Relaxed structures: amorphous Al89Zr11 oxynitride with 20% N

A learned potential made each cell by melting and quenching, and DFT then relaxed it at 0 K.

A cell of the glass, with its volume free (Al38N12O49Zr5), relaxed in r2SCAN+rVV10:
104
Lattice="10.4984 0 0 0 10.4984 0 0 0 10.4984" pbc="T T T"
O 7.915 2.232 0.461
N 1.848 4.016 0.454
O 8.748 7.323 0.462
O 2.09 0.82 0.555
O 5.998 7.414 0.747
Al 0.963 9.806 0.689
O 4.153 9.697 1.026
O 7.6 9.678 0.978
Al 0.149 4.356 1.11
Al 3.597 3.909 1.177
O 3.302 6.904 1.249
O 5.433 1.4 1.428
Al 3.64 0.851 1.589
Al 9.111 1.658 1.621
O 0.608 5.986 1.641
Al 7.484 7.346 1.721
Al 4.918 6.585 1.894
N 10.167 0.076 1.976
Al 3.29 8.503 2.037
O 4.795 4.838 2.101
O 3.306 2.526 2.177
O 9.924 3.139 2.196
O 1.664 9.068 2.236
Al 8.539 9.879 2.561
O 7.982 1.066 2.92
Al 6.278 1.441 2.94
O 6.892 6.022 2.949
N 4.597 7.906 3.191
O 3.053 0.374 3.337
N 7.804 8.358 3.262
Al 1.089 10.419 3.331
Al 0.765 5.964 3.435
O 6.478 3.072 3.624
Al 2.501 2.61 3.692
Al 5.796 4.744 3.695
Al 0.038 3.134 3.85
O 9.586 5.943 3.812
N 1.514 4.263 3.88
Al 6.083 8.763 3.858
O 1.003 1.647 3.965
N 5.778 0.109 4.193
Al 8.127 6.72 4.25
O 1.883 6.883 4.491
O 4.43 5.453 4.625
Al 3.988 0.057 4.787
O 3.707 2.925 4.899
Al 4.305 7.224 4.926
O 0.945 9.517 4.922
Al 7.578 3.171 5.063
O 9.348 3.225 5.124
O 8.815 0.042 5.31
O 7.002 4.808 5.368
O 5.929 7.844 5.41
Al 7.13 0.375 5.473
O 3.591 8.957 5.473
Zr 2.657 4.851 5.608
Al 1.936 8.186 5.724
O 8.337 7.235 5.916
Al 10.225 9.998 6.109
N 6.632 2.073 6.282
Al 4.715 2.369 6.258
N 3.608 0.828 6.531
O 1.384 3.238 6.487
O 0.308 5.594 6.462
O 3.291 6.748 6.465
Al 10.229 3.939 6.584
O 6.671 10.023 6.932
Al 9.657 6.787 7.037
Al 2.017 1.716 7.132
O 10.168 8.513 7.137
O 0.499 0.718 7.274
N 4.589 3.855 7.272
Zr 6.892 7.928 7.29
Al 3.681 9.58 7.289
Zr 6.598 4.483 7.457
O 2.057 8.855 7.455
O 8.961 3.795 7.75
O 5.768 6.279 7.769
Al 6.86 1.008 7.913
Al 4.102 6.811 8.088
O 8.296 6.378 8.208
N 4.717 8.58 8.419
O 8.447 1.309 8.48
O 2.507 2.39 8.704
Al 0.768 8.533 8.685
Al 10.032 0.768 8.792
Al 3.658 3.848 8.841
O 0.215 6.791 9.01
O 6.854 3.396 9.141
N 3.205 5.618 9.094
O 7.409 8.831 9.065
O 5.836 0.813 9.345
Al 8.674 3.042 9.415
Al 9.191 6.161 9.702
N 10.225 9.728 9.695
O 10.402 2.152 9.839
Zr 5.651 9.314 10.135
Al 1.626 2.341 10.231
O 1.817 8.445 10.177
O 4.533 3.262 10.308
Al 8.663 9.015 10.253
Al 6.105 2.277 10.433
O 9.369 4.561 10.359
Zr 1.903 6.358 10.412

A cell of the glass, with its volume free (Al38N12O47Zr4), relaxed in r2SCAN+rVV10:
101
Lattice="10.4593 0 0 0 10.4593 0 0 0 10.4593" pbc="T T T"
Al 3.765 5.42 0.084
O 1.819 8.632 0.125
Al 6.704 5.113 0.241
Zr 9.919 8.851 0.426
O 2.803 3.957 0.492
O 8.258 4.531 1.022
O 4.409 9.396 1.147
Al 9.777 5.42 1.192
N 7.937 9.294 1.182
O 6.173 0.683 1.293
O 6.669 6.712 1.305
Al 3.005 8.322 1.329
O 3.427 6.585 1.41
N 9.405 1.398 1.553
Al 5.853 2.9 1.616
O 5.447 4.65 1.745
O 4.275 2.172 1.92
Al 2.67 2.894 1.926
Al 8.831 3.126 1.916
N 9.673 7.096 1.859
Al 4.607 0.465 2.149
Al 7.911 7.683 2.122
Al 7.744 0.622 2.158
O 0.225 9.461 2.236
O 1.767 1.483 2.304
O 10.236 4.133 2.443
Al 0.295 0.697 2.689
N 7.318 2.505 2.692
Al 6.005 5.931 2.907
Al 3.017 5.817 2.974
O 2.451 8.552 2.985
O 2.456 4.155 3.127
Al 0.463 7.844 3.116
O 1.403 6.327 3.485
N 6.909 7.555 3.709
Al 0.744 4.704 3.82
O 7.51 0.053 3.896
O 4.474 6.005 3.934
N 4.498 0.196 3.969
O 7.077 5.001 4.072
Al 7.366 3.304 4.266
Al 3.222 9.309 4.339
N 10.279 0.715 4.526
O 10.234 8.246 4.653
Zr 6.057 9.134 4.691
O 9.593 5.485 4.86
Al 8.496 0.83 5.098
O 6.11 2.615 5.226
O 8.716 2.691 5.339
Zr 7.874 6.523 5.311
Al 4.782 1.447 5.407
N 1.056 3.806 5.45
Al 0.163 2.216 5.542
N 4.232 8.296 5.549
Al 0.395 9.634 5.461
O 2.155 9.937 5.605
Al 4.472 6.483 5.678
O 4.038 2.959 6.245
O 7.153 8.681 6.251
Al 10.343 4.976 6.358
Al 2.6 3.96 6.469
O 3.086 5.7 6.523
O 5.054 0.114 6.639
Al 5.702 3.79 6.583
N 5.947 5.691 6.588
O 7.951 0.68 6.793
Al 3.42 9.562 6.913
O 10.169 9.354 7.056
O 8.61 6.737 7.181
N 10.386 1.696 7.253
Al 8.647 2.648 7.394
O 0.587 6.074 7.497
O 9.281 4.275 7.577
Al 6.636 9.85 7.598
O 6.814 2.996 7.706
Al 2.2 6.595 7.847
Al 9.136 8.21 7.879
O 2.524 8.334 7.937
Al 9.412 0.266 8.019
O 2.125 3.43 8.066
O 2.575 0.368 8.192
Al 1.428 1.785 8.329
Al 6.239 6.429 8.366
O 8.147 9.462 8.65
Al 9.4 5.742 8.719
O 5.901 8.232 8.662
O 6.108 0.436 9.075
Al 1.717 9.519 9.08
O 8.577 1.801 9.156
Al 6.778 2.063 9.209
O 2.531 5.764 9.323
O 7.65 5.769 9.275
O 9.801 7.486 9.345
N 0.118 10.382 9.514
Al 1.557 4.187 9.648
O 5.235 5.63 9.645
O 0.891 2.486 9.916
O 0.012 5.031 10.07
Al 9.999 1.48 10.303
O 6.307 3.188 10.4
Zr 6.262 9.356 10.438

A cell of the glass, with its volume free (Al36N12O46Zr5), relaxed in r2SCAN+rVV10:
99
Lattice="10.3482 0 0 0 10.3482 0 0 0 10.3482" pbc="T T T"
Al 0.225 2.672 0.228
O 0.613 4.388 0.228
Al 7.534 2.334 0.378
Al 1.827 0.523 0.452
O 0.039 0.453 0.575
O 8.918 6.11 0.896
Al 0.248 5.888 1.125
Al 5.259 7.998 1.114
O 9.055 2.706 1.187
O 6.373 3.675 1.253
O 4.877 9.773 1.354
N 3.5 7.635 1.458
O 6.522 6.937 1.627
O 7.192 0.917 1.658
Zr 8.893 10.077 1.865
O 2.413 0.399 2.07
O 0.945 2.671 2.449
O 3.049 4.593 2.372
Al 3.386 9.317 2.499
Al 2.874 6.345 2.634
N 0.982 6.112 2.799
Al 9.376 2.642 2.984
Al 6.677 4.28 2.994
N 8.918 8.363 2.96
Al 7.529 7.145 3.069
Al 6.422 1.486 3.203
Al 1.27 1.062 3.282
Al 1.296 4.276 3.301
N 9.743 0.841 3.49
O 7.602 2.818 3.508
O 7.895 5.469 3.53
N 4.76 2.114 3.588
O 1.889 8.869 3.645
Al 3.916 3.751 3.662
O 9.97 3.938 4.081
N 5.338 4.823 4.15
O 3.656 6.998 4.091
Zr 0.182 7.676 4.092
O 4.232 9.608 4.118
O 6.989 0.127 4.207
O 6.346 7.713 4.271
Al 4.05 0.945 4.74
O 2.272 1.278 4.756
N 2.339 4.083 4.853
Al 8.867 4.975 4.983
Al 5.103 6.628 5.063
Al 3.006 8.393 5.061
Al 5.961 9.295 5.167
Zr 8.741 0.186 5.356
N 9.344 6.651 5.595
O 10.282 9.326 5.554
Al 1.78 2.651 5.81
O 1.702 7.263 5.753
Al 5.335 4.484 5.926
O 5.17 0.561 6.123
Al 2.236 5.523 6.137
O 4.81 8.211 6.182
O 6.564 5.913 6.287
O 7.48 8.998 6.252
O 0.205 2.087 6.411
Al 7.78 7.25 6.457
O 8.491 4.144 6.565
N 4.034 5.595 6.553
O 2.675 9.44 6.615
O 7.969 1.405 6.879
Al 0.988 9.048 6.916
O 6.011 3.416 7.049
Al 9.134 2.701 7.296
O 2.579 2.385 7.39
Al 10.047 6.43 7.37
N 1.002 5.169 7.498
Al 4.074 9.006 7.62
Zr 6.045 1.532 7.747
Al 7.276 4.864 7.798
O 0.474 0.027 8.058
O 0.267 7.976 8.109
Al 1.016 1.683 8.162
N 8.298 6.455 8.157
Al 4.217 5.926 8.304
O 4.754 10.279 8.647
O 3.657 7.587 8.742
O 9.896 2.503 8.858
Al 3.197 2.935 8.998
O 5.795 5.548 9.073
O 7.402 3.54 9.212
O 3.192 4.736 9.238
Al 1.447 5.166 9.224
O 4.872 2.664 9.322
Al 0.092 9.281 9.417
O 6.928 0.996 9.591
N 1.894 2.02 9.848
Al 5.821 4.023 9.957
Zr 7.827 7.156 10.046
O 6.165 8.455 9.981
O 1.847 9.297 10.023
O 1.303 6.663 10.222
Al 2.63 7.772 10.206
Al 5.723 10.167 10.157
O 8.983 8.812 10.302

A cell of the glass, with its volume free (Al37N11O47Zr4), relaxed in r2SCAN+rVV10:
99
Lattice="10.3468 0 0 0 10.3468 0 0 0 10.3468" pbc="T T T"
O 0.258 9.657 0.024
O 5.128 8.334 0.193
O 1.91 1.505 0.274
O 8.533 8.428 0.262
Zr 3.127 7.583 0.369
Al 6.582 4.395 0.653
O 4.635 1.368 0.812
Al 8.426 2.511 0.766
Al 4.077 3.063 0.84
N 1.224 6.945 0.9
O 2.732 9.581 1.04
Al 10.155 8.166 1.128
O 8.567 0.791 1.195
Al 1.066 2.9 1.151
O 6.894 6.203 1.293
Al 1.149 0.17 1.493
O 0.429 4.576 1.591
Al 8.601 5.686 1.583
N 8.007 3.968 1.797
O 5.219 4.052 1.754
O 2.791 3.382 1.965
Zr 5.873 7.773 1.981
O 6.409 9.756 2.034
N 4.057 6.939 2.13
Al 5.195 0.62 2.272
Al 0.779 6.07 2.494
O 0.268 9.275 2.499
N 9.464 6.922 2.609
N 0.923 1.696 2.67
Al 7.805 0.533 2.806
O 6.386 1.675 2.88
Zr 3.858 5.177 3.097
O 3.82 0.711 3.347
Al 2.604 2.105 3.492
Zr 6.943 3.485 3.569
Al 9.647 8.402 3.684
O 8.547 1.969 3.771
O 1.944 6.116 3.772
O 8.253 9.474 3.899
Al 10.245 1.953 4.218
N 5.505 5.275 4.293
O 5.538 8.893 4.339
O 3.185 3.619 4.478
Al 4.006 9.753 4.591
O 2.626 8.832 4.846
O 8.064 4.616 4.891
O 1.999 1.589 5.132
O 0.326 3.543 5.122
Al 1.826 7.342 5.073
O 5.719 2.715 5.246
O 0.059 7.865 5.203
Al 7.064 9.092 5.173
Al 6.859 5.825 5.502
O 9.898 0.832 5.709
O 7.68 7.479 5.723
Al 4.776 4.159 5.793
Al 2.012 3.302 5.913
O 4.339 0.351 6.08
Al 9.296 4.144 6.082
O 7.186 0.226 6.239
Al 5.765 1.355 6.314
Al 1.115 0.914 6.461
O 2.269 6.526 6.496
Al 9.373 7.246 6.503
O 3.368 3.933 6.916
N 6.062 5.019 6.938
O 9.42 5.618 6.942
Al 8.675 1.091 7.016
O 1.196 2.401 7.377
O 1.756 10.009 7.438
N 8.759 2.973 7.476
Al 3.562 9.89 7.459
O 4.438 8.338 7.56
O 6.096 2.186 7.81
Al 3.087 7.156 7.841
Al 7.044 3.71 7.986
O 9.61 7.988 8.105
O 9.447 0.223 8.378
Al 5.695 6.031 8.46
Al 0.125 3.12 8.607
O 6.76 7.505 8.619
Al 0.58 9.208 8.626
Al 3.125 4.382 8.661
N 4.384 0.203 8.901
O 2.03 8.117 8.912
Al 5.662 9.008 8.985
N 3.924 6.066 9.058
N 1.371 4.364 9.194
O 6.764 4.898 9.338
Al 8.395 7.257 9.282
Al 5.76 1.426 9.402
O 6.916 10.298 9.366
O 4.171 3.243 9.51
Al 8.625 10.144 10.006
O 6.875 2.597 10.243
O 9.189 5.926 10.174
Al 3.288 0.499 10.284
O 9.94 2.678 10.267
Al 0.582 5.495 10.293

A cell of the glass, with its volume free (Al36N12O46Zr5), relaxed in r2SCAN+rVV10:
99
Lattice="10.2868 0 0 0 10.2868 0 0 0 10.2868" pbc="T T T"
Al 0.233 8.189 0.03
N 5.388 1.638 0.296
O 0.973 9.733 0.309
N 9.947 2.5 0.584
N 0.681 6.498 0.68
Al 7.806 9.637 0.749
Al 6.145 3.292 0.843
N 3.673 9.282 0.935
N 2.22 1.532 0.977
N 8.965 8.277 1.044
Al 3.66 4.774 1.228
Al 9.038 6.463 1.223
O 6.206 9.197 1.199
Al 5.017 0.201 1.429
Al 4.948 7.893 1.445
Al 1.184 2.822 1.704
O 6.974 6.264 1.679
Al 2.129 10.047 1.738
O 3.956 6.373 1.795
O 7.551 3.456 1.984
O 2.017 4.392 1.976
O 4.807 3.749 2.145
N 8.266 0.361 2.27
Al 8.881 2.153 2.354
Al 1.045 5.847 2.371
Al 9.267 9.086 2.717
Al 7.651 5.057 2.806
N 9.488 5.587 2.808
O 0.685 9.427 2.872
O 5.267 0.876 3.046
O 0.194 2.487 3.155
O 5.033 8.017 3.281
O 1.966 7.052 3.375
Al 3.77 6.796 3.498
O 2.851 10.172 3.51
Al 6.968 0.682 3.588
Al 4.207 3.657 3.842
O 2.777 2.594 3.887
O 7.888 2.038 4.186
O 8.941 8.088 4.183
Al 3.897 1.124 4.273
O 4.028 5.298 4.437
O 7.319 5.325 4.466
Al 1.041 3.139 4.577
O 1.313 4.916 4.59
Zr 1.653 8.845 4.558
O 6.705 9.667 4.725
Zr 9.625 5.816 4.941
Al 5.117 8.704 4.916
O 4.947 2.531 5.031
O 3.506 7.787 5.206
O 9.664 3.802 5.342
Al 7.771 8.473 5.412
O 4.302 10.235 5.646
Al 8.356 2.742 5.701
Zr 2.437 6.057 5.815
O 6.314 7.535 5.935
N 0.725 7.229 5.991
O 1.488 2.311 6.094
Al 6.789 5.331 6.127
O 0.959 9.882 6.209
O 6.982 3.58 6.491
Al 5.596 2.492 6.682
O 8.383 5.995 6.691
O 9.093 1.573 6.801
O 8.606 9.018 6.844
Al 0.554 1.129 7.093
Al 0.074 8.583 7.187
Al 4.786 10.241 7.346
Al 2.41 3.114 7.364
O 5.423 5.597 7.377
N 6.355 0.955 7.479
N 2.594 4.929 7.453
Al 8.303 0.24 7.745
Al 5.934 7.281 7.719
N 4.203 2.835 7.888
O 4.877 8.591 7.881
O 10.137 0.072 8.426
Al 8.837 6.156 8.426
O 1.499 2.009 8.534
Al 4.338 4.611 8.51
O 3.508 0.058 8.604
O 10.031 4.714 8.599
O 10.07 7.505 8.644
O 7.28 7.013 8.788
O 2.425 7.577 8.885
Zr 1.508 5.839 9.137
Al 6.629 1.483 9.239
Al 3.777 8.583 9.412
O 7.785 0.156 9.484
O 7.456 2.975 9.586
Zr 3.484 1.708 9.683
Al 9.045 3.723 9.823
Al 0.592 1.08 9.932
O 3.048 4.497 9.887
O 5.087 7.273 10.002
O 5.517 4.66 10.062
O 8.373 5.409 10.163
Al 6.533 6.156 10.225

A cell of the glass, with its volume free (Al38N12O49Zr5), relaxed in r2SCAN+rVV10:
104
Lattice="10.4643 0 0 0 10.4643 0 0 0 10.4643" pbc="T T T"
O 8.832 0.663 0.059
O 2.711 2.994 0.21
O 8.357 3.29 0.28
O 3.431 8.588 0.272
O 0.836 9.912 0.282
Al 4.025 4.13 0.517
Al 7.201 10.456 0.492
N 5.902 4.453 0.777
Al 1.171 5.545 0.818
O 3.042 5.61 0.853
O 9.814 5.661 0.852
Al 5.891 6.248 1.036
Al 10.455 8.532 0.999
Al 1.174 2.533 1.147
O 1.281 7.323 1.095
O 5.682 9.792 1.227
O 7.474 6.946 1.259
Al 3.049 7.28 1.439
Al 8.579 1.937 1.472
O 1.063 4.17 2.063
O 4.81 7.146 2.081
O 7.714 0.227 2.216
O 10.179 1.843 2.169
Al 8.962 6.499 2.164
O 2.249 1.678 2.349
O 4.307 3.48 2.368
Al 5.997 3.855 2.548
N 9.641 8.285 2.608
O 7.338 2.685 2.704
Al 5.997 10.216 2.961
O 8.895 5.073 3.235
O 2.667 7.713 3.177
Al 2.968 3.027 3.306
Al 2.823 0.397 3.431
O 4.249 9.779 3.363
Al 8.578 9.503 3.541
Al 4.368 7.987 3.567
Al 10.437 1.289 3.848
Al 0.403 4.566 3.778
O 6.894 8.86 3.828
O 6.095 5.101 3.879
Zr 0.918 8.066 4.157
O 2.216 4.265 4.294
N 1.275 10.456 4.318
O 6.013 0.97 4.359
Al 7.535 1.927 4.373
N 8.859 0.618 4.549
O 3.469 1.749 4.488
Al 7.76 4.928 4.552
N 0.223 6.234 4.6
O 0.07 2.936 4.691
N 4.902 7.448 5.236
O 7.76 6.563 5.439
Al 6.684 8.072 5.416
O 9.45 8.689 5.355
N 7.567 3.394 5.462
Al 5.26 5.592 5.476
Al 4.719 1.095 5.58
Al 9.481 6.923 5.792
O 4.424 4.058 5.866
Al 1.894 0.636 6.002
Al 2.685 4.028 5.954
O 1.979 7.923 5.988
N 3.532 10.218 6.31
Al 9.172 10.325 6.3
Al 3.66 8.351 6.39
Al 0.27 2.678 6.459
O 6.866 9.317 6.644
O 0.212 0.87 6.749
N 2.084 2.514 6.847
Al 8.036 3.015 7.121
O 2.033 5.149 7.119
O 5.767 5.572 7.181
O 8.186 1.249 7.293
N 5.164 1.687 7.317
O 10.243 6.804 7.359
Al 1.718 6.86 7.44
O 9.671 3.604 7.525
Al 5.279 3.668 7.533
O 3.601 7.269 7.833
Al 3.765 0.565 7.976
O 9.385 9.583 7.958
Zr 6.636 0.211 8.108
O 6.936 3.525 8.39
Al 4.737 6.092 8.52
Al 10.06 8.095 8.521
O 1.347 8.13 8.729
O 2.236 0.348 8.839
Zr 2.099 3.624 8.78
O 4.769 9.874 8.837
N 4.177 4.328 8.973
O 8.159 6.042 9.078
Zr 10.424 0.719 9.25
O 0.989 5.192 9.514
Zr 9.424 4.603 9.57
O 7.014 9.132 9.712
Al 2.185 9.288 9.747
N 0.397 2.55 9.835
O 5.574 7.061 9.89
Al 7.724 7.458 10.001
O 6.441 1.416 10.096
Al 6.705 3.19 10.108
O 9.389 8.093 10.138
Al 5.126 8.881 10.254
